Relaxed structures: F-43m BeSe(111)A on P63/m Si3N4(0001)

4 cells of BeSe(111)A on 1 of Si3N4(0001), with [1-10] along [11-20]; the film is strained by +4.2% and +4.2% in the plane and −1.4% along its normal. The learned potential PET-MAD placed the film on the substrate, for up to three pairs of terminations. DFT then relaxed up to 6 Å on each side of the interface, with the rest of the substrate held and the rest of the film rigid, and the same atoms of each slab alone.

The interface (32 Be, 52 N, 32 Se and 39 Si atoms), relaxed in r2SCAN+rVV10:
155
Lattice="7.5971 0 0 -3.7985 6.5793 0 0 0 56" pbc="T T F"
N -0.004 4.39 7.387
N 5.223 0.261 7.58
N 1.411 1.934 7.587
N 4.756 4.396 7.584
Si 0.042 2.711 7.853
Si -1.481 5.187 7.856
Si 1.431 5.266 7.851
Si 5.189 1.179 8.985
Si 2.226 1.498 8.987
N 3.799 2.194 9.043
Si 3.978 3.906 8.988
N -1.04 2.274 9.083
N 2.345 4.546 9.085
N -1.315 6.343 9.086
N 5.251 0.237 10.506
N 1.377 1.915 10.506
N -0.002 4.386 10.504
N 4.764 4.431 10.507
Si -0.185 2.654 10.558
Si 1.59 5.095 10.56
Si -1.41 5.412 10.56
Si 5.178 1.157 11.969
Si 2.211 1.518 11.969
N -1.023 2.185 11.983
N 3.799 2.193 11.973
Si 4.006 3.905 11.969
N 2.416 4.599 11.983
N -1.394 6.373 11.984
N 5.205 0.201 13.425
N 1.37 1.972 13.425
Si -0.215 2.672 13.425
N 0 4.386 13.425
N 4.821 4.407 13.425
Si 1.592 5.057 13.425
Si -1.377 5.43 13.425
Si 5.176 1.149 14.876
Si 2.206 1.522 14.876
N -1.022 2.172 14.876
N 3.799 2.193 14.876
Si 4.014 3.907 14.876
N 2.428 4.608 14.876
N -1.406 6.378 14.876
N 5.205 0.201 16.328
N 1.37 1.972 16.328
Si -0.215 2.672 16.328
N 0 4.386 16.328
N 4.821 4.407 16.328
Si 1.592 5.057 16.328
Si -1.377 5.43 16.328
Si 5.176 1.149 17.779
Si 2.206 1.522 17.779
N -1.022 2.172 17.779
N 3.799 2.193 17.779
Si 4.014 3.907 17.779
N 2.428 4.608 17.779
N -1.406 6.378 17.779
N 5.205 0.201 19.23
N 1.37 1.972 19.23
Si -0.215 2.672 19.23
N 0 4.386 19.23
N 4.821 4.407 19.23
Si 1.592 5.057 19.23
Si -1.377 5.43 19.23
Si 5.18 1.155 20.68
Si 2.21 1.516 20.68
N -1.017 2.177 20.685
N 3.799 2.193 20.673
Si 4.007 3.908 20.681
N 2.422 4.609 20.685
N -1.403 6.372 20.685
N 5.223 0.224 22.136
N 1.382 1.945 22.136
Si -0.19 2.668 22.13
N 0.001 4.386 22.121
N 4.793 4.41 22.136
Si 1.584 5.08 22.13
Si -1.392 5.41 22.13
Si 5.193 1.195 23.593
Si 2.238 1.485 23.592
N -1.002 2.212 23.604
N 3.799 2.193 23.579
Si 3.967 3.899 23.593
N 2.385 4.604 23.604
N -1.38 6.342 23.603
N 5.213 0.268 25.001
N 1.426 1.931 25
Si -0.067 2.683 24.983
N 0.001 4.386 25.02
N 4.76 4.38 25
Si 1.51 5.179 24.983
Si -1.44 5.296 24.983
Be 5.435 0.727 26.528
Be 1.712 1.51 26.528
Be 4.252 4.343 26.528
Se -0.425 2.053 27.225
Se 2.236 5.183 27.225
Se -1.806 5.923 27.225
Se 3.8 2.193 27.273
Be 3.8 2.194 29.431
Be -0.099 2.238 29.486
Be 1.914 5.374 29.486
Be -1.809 5.549 29.486
Se 0.002 0.001 30.121
Se 1.863 3.233 30.162
Se -1.928 3.353 30.162
Se 0.071 6.576 30.162
Be 0.002 0.001 32.386
Be 3.8 0.001 32.386
Be -1.898 3.29 32.386
Be 1.901 3.29 32.386
Se 1.901 1.098 33.091
Se 5.7 1.098 33.091
Se 0.002 4.388 33.091
Se 3.8 4.388 33.091
Be 1.901 1.097 35.321
Be 5.699 1.097 35.321
Be 0.002 4.387 35.321
Be 3.8 4.387 35.321
Se 0.002 2.195 36.025
Se 3.8 2.195 36.025
Se -1.897 5.484 36.025
Se 1.901 5.484 36.025
Be 0.002 2.194 38.255
Be 3.8 2.194 38.255
Be -1.898 5.484 38.255
Be 1.901 5.484 38.255
Se 0.002 0.002 38.96
Se 3.8 0.002 38.96
Se -1.897 3.291 38.96
Se 1.901 3.291 38.96
Be 0.002 0.001 41.19
Be 3.8 0.001 41.19
Be -1.898 3.29 41.19
Be 1.901 3.29 41.19
Se 1.901 1.098 41.894
Se 5.7 1.098 41.894
Se 0.002 4.388 41.894
Se 3.8 4.388 41.894
Be 1.901 1.155 44.117
Be 0.043 4.366 44.116
Be 3.754 4.366 44.116
Be 5.697 1.101 44.155
Se -1.899 5.489 44.582
Se 0 2.199 44.892
Se 3.8 2.201 44.894
Se 1.898 5.488 44.893
Be -1.906 5.494 46.649
Be 0.131 2.276 47.178
Be 3.66 2.278 47.18
Be 1.894 5.335 47.181
Se -1.903 3.443 47.83
Se -3.676 6.516 47.832
Se -0.125 6.517 47.836
Se 1.893 3.297 47.995
Be -1.896 5.489 48.672

The strained slab of F-43m BeSe(111)A alone (32 Be and 32 Se atoms), relaxed in r2SCAN+rVV10:
64
Lattice="7.5971 0 0 -3.7985 6.5793 0 0 0 34.56" pbc="T T F"
Be 1.774 1.027 6.499
Be 5.827 1.027 6.499
Be 3.8 4.536 6.499
Se 0.002 2.239 6.555
Se 3.8 2.197 6.579
Se -1.862 5.466 6.555
Se 1.866 5.466 6.555
Be 0.002 2.196 8.8
Be -1.897 5.487 8.799
Be 1.901 5.487 8.8
Be 3.8 2.197 8.87
Se 3.8 0.002 9.529
Se -1.895 3.295 9.529
Se 1.899 3.295 9.529
Se 0.002 0.004 9.551
Be 0.001 0.006 11.763
Be 3.799 0.006 11.763
Be -1.899 3.296 11.763
Be 1.9 3.296 11.763
Se 1.9 1.103 12.468
Se 5.699 1.103 12.468
Se 0.001 4.393 12.468
Se 3.799 4.393 12.468
Be 1.9 1.102 14.698
Be 5.699 1.102 14.698
Be 0.001 4.392 14.698
Be 3.799 4.392 14.698
Se 0.001 2.2 15.402
Se 3.799 2.2 15.402
Se -1.898 5.489 15.402
Se 1.9 5.489 15.402
Be 0.001 2.199 17.632
Be 3.799 2.199 17.632
Be -1.899 5.489 17.632
Be 1.9 5.489 17.632
Se 0.001 0.007 18.337
Se 3.799 0.007 18.337
Se -1.898 3.296 18.337
Se 1.9 3.296 18.337
Be 0.001 0.006 20.567
Be 3.799 0.006 20.567
Be -1.899 3.296 20.567
Be 1.9 3.296 20.567
Se 1.9 1.103 21.271
Se 5.699 1.103 21.271
Se 0.001 4.393 21.271
Se 3.799 4.393 21.271
Be 5.696 1.106 23.532
Be 1.9 1.16 23.494
Be 0.042 4.371 23.493
Be 3.753 4.371 23.493
Se -1.9 5.494 23.959
Se -0.001 2.204 24.268
Se 3.799 2.206 24.271
Se 1.897 5.493 24.27
Be -1.907 5.499 26.026
Be 0.13 2.281 26.554
Be 3.659 2.283 26.557
Be 1.893 5.34 26.557
Se -1.904 3.448 27.207
Se -3.677 6.521 27.209
Se -0.126 6.522 27.213
Se 1.892 3.302 27.372
Be -1.897 5.494 28.048

The interface (32 Be, 52 N, 32 Se and 39 Si atoms), relaxed in r2SCAN+rVV10:
155
Lattice="7.5971 0 0 -3.7985 6.5793 0 0 0 56" pbc="T T F"
N -0.004 4.39 7.271
N 5.223 0.261 7.463
N 1.411 1.934 7.47
N 4.756 4.396 7.467
Si 0.042 2.711 7.737
Si -1.481 5.187 7.739
Si 1.431 5.266 7.734
Si 5.189 1.179 8.868
Si 2.226 1.498 8.87
N 3.799 2.194 8.926
Si 3.978 3.906 8.871
N -1.04 2.274 8.966
N 2.345 4.546 8.968
N -1.315 6.343 8.969
N 5.251 0.237 10.389
N 1.377 1.915 10.389
Si -0.185 2.654 10.441
N -0.002 4.386 10.387
N 4.764 4.431 10.39
Si 1.59 5.095 10.443
Si -1.41 5.412 10.443
Si 5.178 1.157 11.852
Si 2.211 1.518 11.852
N -1.023 2.185 11.866
N 3.799 2.193 11.856
Si 4.006 3.905 11.852
N 2.416 4.599 11.866
N -1.394 6.373 11.867
N 5.205 0.201 13.308
N 1.37 1.972 13.308
Si -0.215 2.672 13.308
N 0 4.386 13.308
N 4.821 4.407 13.308
Si 1.592 5.057 13.308
Si -1.377 5.43 13.308
Si 5.176 1.149 14.759
Si 2.206 1.522 14.759
N -1.022 2.172 14.759
N 3.799 2.193 14.759
Si 4.014 3.907 14.759
N 2.428 4.608 14.759
N -1.406 6.378 14.759
N 5.205 0.201 16.211
N 1.37 1.972 16.211
Si -0.215 2.672 16.211
N 0 4.386 16.211
N 4.821 4.407 16.211
Si 1.592 5.057 16.211
Si -1.377 5.43 16.211
Si 5.176 1.149 17.662
Si 2.206 1.522 17.662
N -1.022 2.172 17.662
N 3.799 2.193 17.662
Si 4.014 3.907 17.662
N 2.428 4.608 17.662
N -1.406 6.378 17.662
N 5.205 0.201 19.113
N 1.37 1.972 19.113
Si -0.215 2.672 19.113
N 0 4.386 19.113
N 4.821 4.407 19.113
Si 1.592 5.057 19.113
Si -1.377 5.43 19.113
Si 5.178 1.158 20.554
Si 2.206 1.509 20.578
N -1.018 2.18 20.556
N 3.795 2.192 20.564
Si 3.999 3.908 20.561
N 2.41 4.599 20.558
N -1.411 6.364 20.585
N 5.219 0.212 21.996
N 1.375 1.93 22.043
Si -0.188 2.675 21.991
N 4.788 4.394 22.019
Si 1.578 5.067 22.01
Si -1.414 5.412 22.046
N -0.015 4.394 22.059
Si 5.188 1.163 23.441
N -1.015 2.233 23.427
N 2.364 4.536 23.423
Si 2.2 1.497 23.538
N 3.789 2.144 23.495
Si 3.957 3.859 23.461
N -1.423 6.33 23.547
N 5.283 0.166 24.826
Si -0.177 2.664 24.878
N 4.735 4.308 24.9
N 1.418 2.061 24.967
Si 1.783 5.02 25.02
Si -1.532 5.328 24.963
N -0.031 4.395 25.367
Se 6.256 1.127 26.136
Be 3.685 4.532 26.135
Be 1.977 1.719 26.448
Se -2.038 6.172 27.062
Be -0.216 4.773 27.188
Be 5.111 1.633 27.834
Se 3.31 2.884 27.849
Se -0.537 2.826 28.264
Se 1.282 6.005 28.318
Be 3.038 2.892 30.171
Be -0.648 2.868 30.398
Be 1.091 6.034 30.404
Be -2.664 6.148 30.816
Se 3.028 0.677 31.046
Se 4.955 3.948 31.035
Se 6.834 0.65 31.101
Se 1.203 3.911 31.122
Be 3.058 0.654 33.318
Be 6.857 0.654 33.318
Be 1.159 3.943 33.318
Be 4.958 3.943 33.318
Se 1.159 1.751 34.022
Se 4.958 1.751 34.022
Se -0.74 5.041 34.022
Se 3.058 5.041 34.022
Be 1.159 1.75 36.252
Be 4.957 1.75 36.252
Be -0.74 5.04 36.252
Be 3.058 5.04 36.252
Se -0.74 2.848 36.957
Se 3.058 2.848 36.957
Se -2.639 6.137 36.957
Se 1.159 6.137 36.957
Be -0.74 2.847 39.187
Be 3.058 2.847 39.187
Be -2.64 6.136 39.187
Be 1.159 6.136 39.187
Se 3.058 0.654 39.891
Se 6.857 0.654 39.891
Se 1.159 3.944 39.891
Se 4.958 3.944 39.891
Be 3.058 0.654 42.121
Be 6.857 0.654 42.121
Be 1.159 3.943 42.121
Be 4.958 3.943 42.121
Se 1.159 1.751 42.826
Se 4.958 1.751 42.826
Se -0.74 5.041 42.826
Se 3.058 5.041 42.826
Be 4.955 1.754 45.044
Be 1.157 1.732 45.058
Be -0.763 5.057 45.057
Be 3.076 5.057 45.058
Se -2.642 6.142 45.732
Se -0.724 2.864 45.762
Se 3.038 2.863 45.764
Se 1.156 6.12 45.765
Be 4.954 0.077 47.904
Be -1.192 2.594 47.903
Be 3.5 2.595 47.906
Be -2.644 6.143 47.961
Se 3.053 0.658 48.775
Se 6.855 0.658 48.778
Se 4.953 3.954 48.773

The strained slab of F-43m BeSe(111)A alone (32 Be and 32 Se atoms), relaxed in r2SCAN+rVV10:
64
Lattice="7.5971 0 0 -3.7985 6.5793 0 0 0 38.4" pbc="T T F"
Se -0.184 1.316 7.562
Be 6.025 1.42 9.074
Be 0.945 1.845 9.333
Be 3.084 4.873 9.921
Se 2.981 2.749 10.012
Be -0.712 5.072 10.009
Se 1.262 6.138 10.11
Se -2.627 6.087 10.232
Se -0.733 2.951 10.398
Be 2.996 2.812 12.284
Be 1.17 6.169 12.438
Be -2.626 6.102 12.47
Be -0.776 2.874 12.571
Se 3.052 0.657 13.115
Se 6.858 0.656 13.148
Se 1.154 3.966 13.144
Se 4.89 3.925 13.158
Be 3.033 0.662 15.37
Be 6.831 0.662 15.37
Be 1.133 3.952 15.37
Be 4.932 3.952 15.37
Se 1.133 1.759 16.074
Se 4.932 1.759 16.074
Se -0.766 5.049 16.074
Se 3.033 5.049 16.074
Be 1.133 1.759 18.304
Be 4.932 1.759 18.304
Be -0.766 5.048 18.304
Be 3.033 5.048 18.304
Se -0.766 2.856 19.009
Se 3.033 2.856 19.009
Se -2.665 6.145 19.009
Se 1.134 6.145 19.009
Be -0.766 2.855 21.239
Be 3.033 2.855 21.239
Be -2.665 6.145 21.239
Be 1.133 6.145 21.239
Se 3.033 0.663 21.944
Se 6.831 0.663 21.944
Se 1.133 3.952 21.944
Se 4.932 3.952 21.944
Be 3.033 0.662 24.174
Be 6.831 0.662 24.174
Be 1.133 3.952 24.174
Be 4.932 3.952 24.174
Se 1.133 1.759 24.878
Se 4.932 1.759 24.878
Se -0.766 5.049 24.878
Se 3.033 5.049 24.878
Be 1.131 1.74 27.11
Be 4.93 1.763 27.096
Be -0.789 5.066 27.11
Be 3.05 5.065 27.11
Se -0.75 2.872 27.814
Se 3.013 2.871 27.816
Se 1.131 6.128 27.817
Se -2.667 6.15 27.784
Be 4.928 0.085 29.956
Be -1.218 2.603 29.956
Be 3.474 2.604 29.958
Be -2.67 6.152 30.013
Se 3.027 0.666 30.827
Se 6.83 0.667 30.83
Se 4.928 3.962 30.826
